Relaxed surfaces of ScV4Pt5 (P4/m)

Miller indices refer to the conventional cell with roughly a = 6.2 Å, c = 3.9 Å. A slab's termination, or an adsorbate's site, needn't be the most stable one. Unless it was free, the lattice is the bulk crystal's, which may come from another functional.

A (211) slab (25 Pt, 5 Sc and 20 V atoms), relaxed in PBEsol:
50
Lattice="7.2171 0 0 3.0268 8.9382 0 0 0 24.0495" pbc="T T F"
Sc 2.911 4.959 7.295
Pt 1.386 0.47 7.601
Pt 3.441 2.252 7.623
Pt 5.506 4.039 7.646
Pt 7.499 5.867 7.605
Pt 9.562 7.691 7.608
V 6.986 8.56 7.551
V 6.059 1.259 7.695
V 8.04 2.983 7.699
V 5.171 6.768 7.701
V 1.925 1.903 9.658
V 0.067 0.127 9.792
Pt 4.611 0.967 9.772
Pt 6.629 2.73 9.834
V 4.095 3.583 9.835
Pt 8.706 4.472 9.766
V 6.013 5.32 9.796
Pt 3.564 6.264 9.764
Sc 8.172 7.18 9.819
Pt 5.534 8.103 9.782
V 7.087 4.33 11.89
Sc 3.027 0.667 12.025
Pt 7.639 1.547 12.001
Pt 2.518 3.375 11.992
Pt 4.54 5.136 12.025
V 3.87 7.721 11.963
Pt 8.658 8.725 12.049
V 5.21 2.55 12.086
Pt 6.562 6.897 12.058
V 9.211 5.942 12.16
Sc 8.125 3.092 14.231
V 4.985 6.688 14.215
Pt 9.669 7.542 14.216
Pt 1.443 0.366 14.277
V 5.987 1.206 14.257
Pt 3.546 2.168 14.267
Pt 5.516 4.007 14.286
V 3.067 4.952 14.254
Pt 7.591 5.799 14.283
V 7.156 8.369 14.392
V 3.91 3.503 16.349
V 7.211 0.074 16.355
Pt 4.667 0.863 16.448
Pt 6.735 2.581 16.441
Pt 1.582 4.405 16.445
Pt 3.574 6.233 16.403
V 8.258 7.289 16.35
Pt 5.639 8.02 16.427
V 2.094 1.712 16.498
Sc 6.169 5.313 16.754

A (100) slab (30 Pt, 6 Sc and 24 V atoms), relaxed in PBEsol with the first 30 atoms held:
60
Lattice="7.2171 0 0 3.0268 6.5517 0 0 0 33.1398" pbc="T T F"
Pt 5.641 1.3 12.3
Pt 3.546 4.576 12.3
V 2.958 1.892 12.893
V 8.08 5.168 12.893
Pt 7.733 2.638 13.53
Pt 5.638 5.914 13.53
Sc 0 0 14.157
Sc 5.122 3.276 14.157
Pt 4.606 0.638 14.784
Pt 2.51 3.914 14.784
V 2.164 1.384 15.421
V 7.286 4.66 15.421
Pt 6.698 1.976 16.013
Pt 4.602 5.252 16.013
V 4.057 2.595 16.726
V 9.179 5.871 16.726
Pt 3.609 0 17.197
Pt 1.513 3.276 17.197
V 1.065 0.681 17.668
V 6.187 3.957 17.668
Pt 5.641 1.3 18.38
Pt 3.546 4.576 18.38
V 2.958 1.892 18.973
V 8.08 5.168 18.973
Pt 7.733 2.638 19.61
Pt 5.638 5.914 19.61
Sc 0 0 20.237
Sc 5.122 3.276 20.237
Pt 4.606 0.638 20.864
Pt 2.51 3.914 20.864
Pt 7.81 2.687 7.637
Sc 7.09 0.034 7.959
Sc 5.1 3.146 7.959
Pt 2.615 3.98 8.738
Pt 4.617 0.645 8.794
V 2.14 1.386 9.414
V 7.278 4.637 9.414
Pt 4.671 5.295 9.829
Pt 6.687 1.969 9.955
V 4.059 2.61 10.604
V 9.194 5.866 10.604
Pt 8.722 3.271 11.149
Pt 6.619 6.541 11.153
V 1.083 0.676 11.587
V 6.19 3.975 11.587
V 2.161 1.422 21.481
V 7.319 4.641 21.481
Pt 6.731 1.997 22.094
Pt 4.605 5.253 22.082
V 4.055 2.631 22.805
V 9.211 5.854 22.805
Pt 6.614 6.538 23.199
Pt 8.665 3.234 23.413
V 0.977 0.594 23.778
V 6.07 3.914 23.778
Pt 5.599 1.273 24.388
Pt 3.496 4.544 24.521
V 3.151 1.924 24.839
V 8.19 5.33 24.839
Pt 5.613 5.898 25.508

A (111) slab (40 Pt, 8 Sc and 32 V atoms), relaxed in PBEsol:
80
Lattice="7.2171 0 0 3.0268 13.8126 0 0 0 26.4356" pbc="T T F"
Pt 4.194 12.896 7.624
V 3.894 6.839 7.929
V 9.098 13.753 8.011
Pt 3.391 0.706 8.157
V 5.677 7.468 8.182
Pt 8.436 7.583 8.215
V 0.74 1.371 8.439
Sc 2.935 3.281 8.652
Pt 3.404 9.273 8.726
Sc 7.975 10.101 8.65
Pt 5.489 2.395 8.77
Pt 5.432 10.953 9.244
Pt 7.547 4.021 9.281
V 5.238 5.054 9.402
V 3.018 11.782 9.535
Pt 2.473 5.695 9.794
Pt 7.623 12.592 9.756
V 7.041 6.5 9.994
V 4.954 13.492 9.966
Pt 6.623 0.431 10.427
Pt 4.47 7.405 10.463
V 4.055 1.193 10.637
V 1.983 8.163 10.665
Pt 1.479 2.085 10.914
Pt 6.592 8.995 10.864
V 6.036 2.88 11.227
V 3.88 9.814 11.194
Pt 3.572 3.776 11.419
Pt 8.651 10.704 11.474
Sc 8.194 4.636 11.825
Sc 6.046 11.552 11.757
Pt 5.544 5.496 12.006
Pt 3.432 12.413 12.064
V 3.093 6.431 12.449
V 8.207 13.329 12.424
Pt 2.518 0.317 12.623
Pt 7.646 7.22 12.614
V 7.092 1.266 12.888
V 4.972 8.174 12.857
Pt 4.545 1.986 13.206
Pt 2.44 8.891 13.229
V 7.11 9.611 13.548
V 2.013 2.703 13.578
Pt 6.556 3.657 13.822
Pt 4.467 10.56 13.813
V 3.892 4.446 13.987
V 9.022 11.361 14.012
Pt 1.441 5.381 14.429
Pt 6.58 12.276 14.371
Sc 6.008 6.241 14.611
Sc 3.966 13.138 14.678
Pt 5.552 0.173 14.961
Pt 3.413 7.101 15.016
V 3.105 1.063 15.242
V 8.166 7.997 15.209
Pt 5.506 8.792 15.522
Pt 7.61 1.882 15.572
V 5.002 2.714 15.771
V 2.93 9.684 15.799
Pt 2.515 3.472 15.972
Pt 7.579 10.446 16.009
V 7.161 4.376 16.441
V 5.058 11.198 16.469
Pt 4.512 5.182 16.642
Pt 9.606 12.097 16.68
V 6.994 12.908 16.9
V 1.747 5.823 17.034
Pt 6.656 6.856 17.154
Pt 4.58 13.736 17.192
Pt 3.581 1.604 17.71
Pt 8.713 8.482 17.666
Sc 6.227 0.776 17.786
Sc 4.05 7.596 17.783
V 6.245 9.506 17.996
Pt 5.767 3.294 18.22
V 1.308 3.409 18.254
Pt 3.594 10.171 18.279
V 8.131 10.937 18.424
V 3.091 4.038 18.506
Pt 5.818 11.794 18.812

A (201) slab (25 Pt, 5 Sc and 20 V atoms), relaxed in PBEsol with the first 19 atoms held:
50
Lattice="6.0799 0 0 0 9.8717 0 0 0 26.5422" pbc="T T F"
V 3.511 5.349 11.212
Pt 3.04 2.723 11.413
V 2.569 0.097 11.615
Pt 1.856 7.273 11.907
V 1.264 4.545 12.24
Pt 0.627 1.994 12.346
Sc 0 9.191 12.611
Pt 5.453 6.515 12.876
V 4.816 3.965 12.982
Pt 4.223 1.237 13.314
V 3.511 8.412 13.607
Pt 3.04 5.787 13.808
V 2.569 3.161 14.01
Pt 1.856 0.465 14.302
V 1.264 7.608 14.635
Pt 0.627 5.058 14.741
Sc 0 2.382 15.006
Pt 5.453 9.579 15.271
V 4.816 7.028 15.377
V 1.064 8.499 7.627
Sc 0.045 3.243 7.731
Pt 0.628 6.076 7.738
Pt 5.477 0.601 8.172
V 4.83 7.795 8.283
Pt 4.24 5.085 8.569
V 3.607 2.249 8.929
Pt 3.007 9.59 8.999
V 2.6 6.918 9.166
Pt 1.863 4.174 9.438
V 1.211 1.504 9.814
Pt 0.627 8.816 9.985
Sc 0.014 6.082 10.239
Pt 5.463 3.42 10.449
V 4.791 0.898 10.621
Pt 4.221 8.026 10.896
Pt 4.247 4.358 15.734
V 3.511 1.608 16.011
Pt 3.03 8.853 16.175
V 2.559 6.228 16.416
Pt 1.871 3.482 16.679
V 1.264 0.809 17.058
Pt 0.603 8.152 17.182
Pt 5.469 2.647 17.58
Sc 0.104 5.324 17.607
V 4.848 0.127 17.749
Pt 4.332 7.229 17.993
V 3.414 4.676 18.167
Pt 3.091 1.785 18.482
V 2.543 9.2 18.594
Pt 1.972 6.588 18.954
